Relaxed crystal structures

Ni2V2O7 (C2/c), relaxed in r2SCAN+U:
{"group": "C2/c", "cell": {"a": 7.553, "b": 8.153, "c": 10.17, "beta": 111.54}, "sites": [["Ni", "8f", 0.3246, 0.0738, 0.5194], ["V", "8f", 0.2283, 0.7749, 0.2879], ["O", "4e", 0, 0.1359, 0.75], ["O", "8f", 0.2635, 0.9023, 0.6311], ["O", "8f", 0.3934, 0.9061, 0.3972], ["O", "8f", 0.2377, 0.7555, 0.869]]}

Ni2VO3(AsO4) (Cc), relaxed in r2SCAN+U:
{"group": "Cc", "cell": {"a": 7.409, "b": 8.249, "c": 10.078, "beta": 112.63}, "sites": [["Ni", "4a", 0.3246, 0.0726, 0.5194], ["Ni", "4a", 0.6891, 0.9299, 0.4827], ["V", "4a", 0.2334, 0.7727, 0.2866], ["As", "4a", 0.7603, 0.2391, 0.7058], ["O", "4a", 0.987, 0.8445, 0.2381], ["O", "4a", 0.2244, 0.9168, 0.6232], ["O", "4a", 0.7501, 0.0992, 0.3706], ["O", "4a", 0.3963, 0.9068, 0.3994], ["O", "4a", 0.614, 0.0919, 0.6048], ["O", "4a", 0.2377, 0.7541, 0.866], ["O", "4a", 0.7748, 0.2419, 0.132]]}

LiNiVO4 (C2/c), relaxed in r2SCAN+U:
{"group": "C2/c", "cell": {"a": 10.111, "b": 5.785, "c": 11.569, "beta": 125.64}, "sites": [["Ni", "4a", 0, 0, 0], ["Ni", "4c", 0.25, 0.25, 0], ["Li", "4d", 0.25, 0.25, 0.5], ["Li", "4e", 0, 0.0095, 0.25], ["V", "8f", 0.3749, 0, 0.313], ["O", "8f", 0.2498, 0.0024, 0.1263], ["O", "8f", 0.2569, -0.0053, 0.3736], ["O", "8f", 0.4927, 0.7577, 0.3729], ["O", "8f", 0.5, 0.2451, 0.3768]]}

LiFeV2O7 (Cc), relaxed in r2SCAN+U:
{"group": "Cc", "cell": {"a": 7.451, "b": 8.149, "c": 10.077, "beta": 110.77}, "sites": [["Fe", "4a", 0.326, 0.0785, 0.522], ["Li", "4a", 0.6709, 0.9255, 0.4794], ["V", "4a", 0.2376, 0.7591, 0.2927], ["V", "4a", 0.7511, 0.2461, 0.7072], ["O", "4a", -0.0115, 0.8149, 0.2476], ["O", "4a", 0.2154, 0.9215, 0.6134], ["O", "4a", 0.7736, 0.0855, 0.3773], ["O", "4a", 0.3774, 0.909, 0.401], ["O", "4a", 0.5997, 0.0996, 0.6056], ["O", "4a", 0.2091, 0.7785, 0.8614], ["O", "4a", 0.7827, 0.2401, 0.1367]]}

MgV3Si2O8 (C2/c), relaxed in r2SCAN+U:
{"group": "C2/c", "cell": {"a": 10.044, "b": 5.857, "c": 11.494, "beta": 125.3}, "sites": [["V", "4a", 0, 0, 0], ["V", "4c", 0.25, 0.25, 0], ["Mg", "4d", 0.25, 0.25, 0.5], ["V", "4e", 0, -0.0095, 0.25], ["Si", "8f", 0.375, -0.0063, 0.3123], ["O", "8f", 0.2591, -0.0066, 0.1362], ["O", "8f", 0.2592, -0.0004, 0.3713], ["O", "8f", 0.4933, 0.7652, 0.371], ["O", "8f", 0.4895, 0.2252, 0.3703]]}

Ni2V2O7 (C2/c), relaxed in HSE06:
{"group": "C2/c", "cell": {"a": 7.595, "b": 8.151, "c": 10.139, "beta": 111.65}, "sites": [["Ni", "8f", 0.3268, 0.0742, 0.5205], ["V", "8f", 0.2266, 0.7756, 0.2877], ["O", "4e", 0, 0.1368, 0.75], ["O", "8f", 0.2668, 0.9001, 0.6331], ["O", "8f", 0.3917, 0.9041, 0.3975], ["O", "8f", 0.2411, 0.754, 0.8691]]}

LiCoVO4 (C2/c), relaxed in r2SCAN+U:
{"group": "C2/c", "cell": {"a": 10.179, "b": 5.819, "c": 11.666, "beta": 125.57}, "sites": [["Co", "4a", 0, 0, 0], ["Co", "4c", 0.25, 0.25, 0], ["Li", "4d", 0.25, 0.25, 0.5], ["Li", "4e", 0, 0.0127, 0.25], ["V", "8f", 0.3748, 0.0001, 0.3125], ["O", "8f", 0.2506, 0.0023, 0.1273], ["O", "8f", 0.2572, -0.0036, 0.3725], ["O", "8f", 0.4924, 0.7593, 0.3721], ["O", "8f", 0.4981, 0.2437, 0.3748]]}

NiCoV2O7 (Cc), relaxed in r2SCAN+U:
{"group": "Cc", "cell": {"a": 7.601, "b": 8.222, "c": 10.139, "beta": 111.82}, "sites": [["Co", "4a", 0.328, 0.0778, 0.526], ["Ni", "4a", 0.6748, 0.9236, 0.4797], ["V", "4a", 0.2315, 0.7699, 0.2925], ["V", "4a", 0.7692, 0.2274, 0.7108], ["O", "4a", 0.0011, 0.8518, 0.255], ["O", "4a", 0.2499, 0.899, 0.6209], ["O", "4a", 0.7486, 0.0938, 0.3756], ["O", "4a", 0.3947, 0.9048, 0.3955], ["O", "4a", 0.6117, 0.0892, 0.6045], ["O", "4a", 0.2293, 0.7616, 0.8654], ["O", "4a", 0.7621, 0.2412, 0.1337]]}
